Relaxed crystal structures

La2GaGe2 (Immm), relaxed in r2SCAN:
{"group": "Immm", "cell": {"a": 4.368, "b": 6.13, "c": 9.258}, "sites": [["La", "4j", 0.5, 0, 0.2872], ["Ga", "2a", 0, 0, 0], ["Ge", "4h", 0, 0.2117, 0.5]]}

Sc2AlSi2 (Immm), relaxed in r2SCAN:
{"group": "Immm", "cell": {"a": 3.933, "b": 5.509, "c": 8.075}, "sites": [["Sc", "4j", 0.5, 0, 0.2914], ["Al", "2a", 0, 0, 0], ["Si", "4h", 0, 0.2121, 0.5]]}

La2GaSn2 (Pbam), relaxed in r2SCAN:
{"group": "Pbam", "cell": {"a": 7.786, "b": 15.829, "c": 4.667}, "sites": [["La", "4g", 0.1385, 0.2064, 0], ["La", "4g", 0.2582, 0.9589, 0], ["Sn", "4h", 0.0635, 0.6165, 0.5], ["Ga", "4h", 0.0746, 0.0694, 0.5], ["Sn", "4h", 0.1655, 0.8083, 0.5]]}

Sc2Si2B (Cmmm), relaxed in r2SCAN:
{"group": "Cmmm", "cell": {"a": 7.114, "b": 12.062, "c": 3.766}, "sites": [["Sc", "4g", 0.2157, 0, 0], ["Sc", "4i", 0, 0.2412, 0], ["Si", "8q", 0.2348, 0.3461, 0.5], ["B", "4j", 0, 0.0743, 0.5]]}

Sc2Si3 (Pmma), no spin, relaxed in r2SCAN:
{"group": "Pmma", "cell": {"a": 7.072, "b": 3.891, "c": 6.304}, "sites": [["Sc", "2a", 0, 0, 0], ["Sc", "2e", 0.25, 0, 0.46], ["Si", "2f", 0.25, 0.5, 0.1221], ["Si", "4j", 0.0473, 0.5, 0.6845]]}

Sc2AlSi2 (Pbam), relaxed in r2SCAN:
{"group": "Pbam", "cell": {"a": 6.702, "b": 13.231, "c": 3.981}, "sites": [["Sc", "4g", 0.0924, 0.22, 0], ["Sc", "4g", 0.2458, 0.9649, 0], ["Al", "4h", 0.0609, 0.6174, 0.5], ["Si", "4h", 0.068, 0.0796, 0.5], ["Si", "4h", 0.2002, 0.8078, 0.5]]}
